Relaxed structures: P-3m1 ZrTe2(0001) on R-3c Al2O3(01-12)

7 cells of ZrTe2(0001) on 4 of Al2O3(01-12), with [1-540] along [01-1-1]; the film is strained by +3.9% and −3.1% in the plane and −0.4% along its normal. The learned potential PET-MAD placed the film on the substrate, for up to three pairs of terminations. DFT then relaxed up to 6 Å on each side of the interface, with the rest of the substrate held and the rest of the film rigid, and the same atoms of each slab alone.

The interface (80 Al, 120 O, 28 Te and 14 Zr atoms), relaxed in r2SCAN+rVV10:
242
Lattice="0 10.229 0 -9.4981 -5.1145 0 0 0 43.2" pbc="T T F"
O -5.515 -1.54 7.136
O -6.357 1.017 7.134
O -1.608 1.017 7.134
O -5.515 3.574 7.136
O -0.766 3.575 7.136
O -6.357 6.132 7.134
O -1.608 6.132 7.134
O -0.766 8.689 7.136
Al -6.988 -2.434 7.543
Al -4.884 0.123 7.543
Al -0.135 0.123 7.543
Al -6.988 2.68 7.543
Al -2.239 2.68 7.543
Al -4.884 5.237 7.543
Al -0.135 5.237 7.543
Al -2.239 7.795 7.543
O -8.568 -3.517 8.049
O -8.053 -0.961 8.049
O -3.304 -0.961 8.049
O -8.568 1.597 8.049
O -3.819 1.597 8.049
O -8.053 4.154 8.049
O -3.304 4.154 8.049
O -3.819 6.712 8.049
Al -9.48 -2.083 8.825
Al -4.731 -2.083 8.825
Al -7.141 0.474 8.824
Al -2.392 0.474 8.824
Al -9.48 3.032 8.825
Al -4.731 3.032 8.825
Al -7.141 5.589 8.824
Al -2.392 5.589 8.824
O -6.388 -2.823 9.273
O -5.484 -0.265 9.274
O -0.735 -0.265 9.274
O -6.388 2.291 9.273
O -1.639 2.291 9.273
O -5.484 4.849 9.274
O -0.735 4.849 9.274
O -1.639 7.406 9.273
O -7.86 0.562 10.55
O -3.111 0.562 10.55
O -7.86 5.676 10.55
O -3.111 5.676 10.55
O -8.762 -1.997 10.55
O -4.013 -1.997 10.55
O -8.762 3.118 10.55
O -4.013 3.118 10.55
Al -7.122 -2.767 10.936
Al -4.75 -0.209 10.937
Al -7.122 2.348 10.936
Al -2.373 2.348 10.936
Al -4.75 4.905 10.937
Al -0.001 4.905 10.937
Al -2.373 7.463 10.936
Al -0.001 10.02 10.937
O -6.203 -1.324 11.644
O -5.669 1.233 11.644
O -0.92 1.233 11.644
O -6.203 3.791 11.644
O -1.454 3.791 11.644
O -5.669 6.348 11.644
O -0.92 6.348 11.644
O -1.454 8.905 11.644
Al -4.749 -2.439 12.352
Al -7.124 0.119 12.352
Al -2.375 0.119 12.352
Al -4.749 2.676 12.352
Al 0 2.676 12.352
Al -7.124 5.233 12.352
Al -2.375 5.233 12.352
Al 0 7.79 12.352
O -7.851 -3.206 12.707
O -8.771 -0.649 12.707
O -4.022 -0.649 12.707
O -7.851 1.909 12.707
O -3.102 1.909 12.707
O -8.771 4.466 12.707
O -4.022 4.466 12.707
O -3.102 7.023 12.707
O -5.476 -2.352 14.052
O -6.396 0.206 14.052
O -1.647 0.206 14.052
O -5.476 2.763 14.052
O -0.727 2.763 14.052
O -6.396 5.32 14.052
O -1.647 5.32 14.052
O -0.727 7.878 14.052
Al -7.124 -3.119 14.408
Al -4.749 -0.561 14.408
Al -7.124 1.996 14.408
Al -2.375 1.996 14.408
Al -4.749 4.553 14.408
Al 0 4.553 14.408
Al -2.375 7.11 14.408
Al 0 9.668 14.408
O -8.578 -4.234 15.116
O -8.044 -1.676 15.116
O -3.295 -1.676 15.116
O -8.578 0.881 15.116
O -3.829 0.881 15.116
O -8.044 3.438 15.116
O -3.295 3.438 15.116
O -3.829 5.995 15.116
Al -7.124 -0.234 15.824
Al -2.375 -0.234 15.824
Al -4.749 2.323 15.824
Al 0 2.323 15.824
Al -7.124 4.881 15.824
Al -2.375 4.881 15.824
Al -4.749 7.438 15.824
Al 0 7.438 15.824
O -5.476 -1.001 16.179
O -6.396 1.556 16.179
O -1.647 1.556 16.179
O -5.476 4.113 16.179
O -0.727 4.114 16.179
O -6.396 6.671 16.179
O -1.647 6.671 16.179
O -0.727 9.228 16.179
O -8.771 -2.704 17.524
O -7.851 -0.147 17.524
O -3.102 -0.147 17.524
O -8.771 2.411 17.524
O -4.022 2.411 17.524
O -7.851 4.968 17.524
O -3.102 4.968 17.524
O -4.022 7.525 17.524
Al -7.124 -3.471 17.879
Al -4.749 -0.914 17.879
Al -7.124 1.643 17.879
Al -2.375 1.643 17.879
Al -4.749 4.201 17.879
Al 0 4.201 17.879
Al -2.375 6.758 17.879
Al 0 9.315 17.879
O -6.203 -2.03 18.578
O -5.67 0.526 18.576
O -0.92 0.527 18.574
O -6.202 3.084 18.572
O -1.453 3.085 18.575
O -5.668 5.643 18.573
O -0.92 5.642 18.575
O -1.454 8.198 18.574
Al -7.123 -0.589 19.291
Al -2.377 -0.59 19.283
Al -4.748 1.967 19.281
Al 0.001 1.969 19.284
Al -7.123 4.526 19.279
Al -2.37 4.526 19.288
Al -4.748 7.084 19.288
Al 0.001 7.082 19.283
O -7.854 -3.913 19.673
O -8.764 -1.356 19.678
O -4.017 -1.358 19.679
O -7.857 1.2 19.679
O -3.106 1.202 19.672
O -8.764 3.757 19.674
O -4.012 3.759 19.674
O -3.108 6.314 19.68
O -1.645 -0.532 20.949
O -5.48 2.023 20.946
O -6.385 4.581 20.941
O -6.399 -0.531 20.967
O -0.725 2.022 20.952
O -1.643 4.581 20.96
O -5.475 7.139 20.959
O -0.733 7.14 20.951
Al -7.135 -3.82 21.39
Al -9.479 -1.274 21.4
Al -4.746 -1.278 21.401
Al -7.131 1.275 21.398
Al -2.378 1.286 21.388
Al -9.491 3.847 21.387
Al -4.725 3.852 21.387
Al -2.392 6.396 21.401
O -3.818 0.165 22.149
O -8.57 5.276 22.146
O -8.048 -2.392 22.167
O -8.563 0.171 22.175
O -8.05 2.72 22.168
O -3.298 2.72 22.159
O -3.816 5.281 22.175
O -3.302 7.837 22.179
Al -7.005 -0.912 22.734
Al -2.258 -0.909 22.686
Al -4.858 1.643 22.663
Al -0.114 1.637 22.695
Al -7 4.199 22.659
Al -2.246 4.194 22.708
Al -4.874 6.754 22.712
Al -0.119 6.759 22.673
O -5.511 -1.802 23.092
O -6.339 0.766 23.096
O -1.613 0.76 23.081
O -5.503 3.32 23.066
O -0.748 3.311 23.079
O -6.376 5.865 23.073
O -1.601 5.869 23.087
O -0.764 8.434 23.078
Te -9.085 -4.568 25.841
Te -7.735 -0.913 25.849
Te -3.664 -0.194 25.84
Te -6.406 2.725 25.911
Te -2.336 3.49 25.875
Te -4.966 6.381 25.898
Te -0.95 7.103 25.951
Zr -5.482 -1.611 27.629
Zr -4.158 2.045 27.614
Zr -0.072 2.772 27.611
Zr -6.839 4.968 27.629
Zr -1.416 9.358 27.63
Zr -8.214 1.321 27.665
Zr -2.762 5.698 27.704
Te -7.322 -3.028 29.372
Te -5.956 0.602 29.397
Te -1.901 1.361 29.373
Te -8.678 3.567 29.401
Te -4.616 4.258 29.412
Te -0.512 4.965 29.425
Te -3.249 7.95 29.408
Te -9.148 -4.446 32.599
Te -7.791 -0.792 32.599
Te -3.72 -0.062 32.599
Te -6.434 2.861 32.599
Te -2.364 3.591 32.599
Te -5.077 6.514 32.599
Te -1.007 7.245 32.599
Zr -5.555 -1.475 34.352
Zr -1.484 -0.744 34.352
Zr -8.269 1.448 34.352
Zr -4.198 2.179 34.352
Zr -0.127 2.909 34.352
Zr -6.912 5.101 34.352
Zr -2.841 5.832 34.352
Te -7.383 -2.906 36.114
Te -6.026 0.747 36.114
Te -1.955 1.478 36.114
Te -8.74 3.67 36.114
Te -4.669 4.4 36.114
Te -0.598 5.131 36.114
Te -3.312 8.053 36.114

The strained slab of P-3m1 ZrTe2(0001) alone (28 Te and 14 Zr atoms), relaxed in r2SCAN+rVV10:
42
Lattice="0 10.229 0 -9.4981 -5.1145 0 0 0 24" pbc="T T F"
Te -9.05 -4.523 6.864
Te -7.694 -0.869 6.863
Te -3.622 -0.138 6.864
Te -6.335 2.784 6.863
Te -2.264 3.516 6.864
Te -4.979 6.437 6.864
Te -0.907 7.169 6.864
Zr -5.454 -1.569 8.624
Zr -8.166 1.353 8.625
Zr -4.095 2.083 8.627
Zr -0.025 2.814 8.625
Zr -6.81 5.006 8.625
Zr -2.738 5.738 8.625
Zr -1.382 9.389 8.629
Te -7.284 -2.988 10.382
Te -5.929 0.666 10.381
Te -1.856 1.398 10.382
Te -8.64 3.588 10.383
Te -4.57 4.319 10.381
Te -0.499 5.05 10.382
Te -3.215 7.973 10.382
Te -9.113 -4.393 13.623
Te -7.756 -0.739 13.623
Te -3.686 -0.009 13.623
Te -6.399 2.914 13.623
Te -2.329 3.645 13.623
Te -5.043 6.567 13.623
Te -0.972 7.298 13.623
Zr -5.52 -1.421 15.376
Zr -1.45 -0.691 15.376
Zr -8.234 1.501 15.376
Zr -4.163 2.232 15.376
Zr -0.093 2.962 15.376
Zr -6.877 5.154 15.376
Zr -2.807 5.885 15.376
Te -7.348 -2.853 17.137
Te -5.991 0.8 17.137
Te -1.921 1.531 17.137
Te -8.705 3.723 17.137
Te -4.634 4.453 17.137
Te -0.564 5.184 17.137
Te -3.278 8.106 17.137
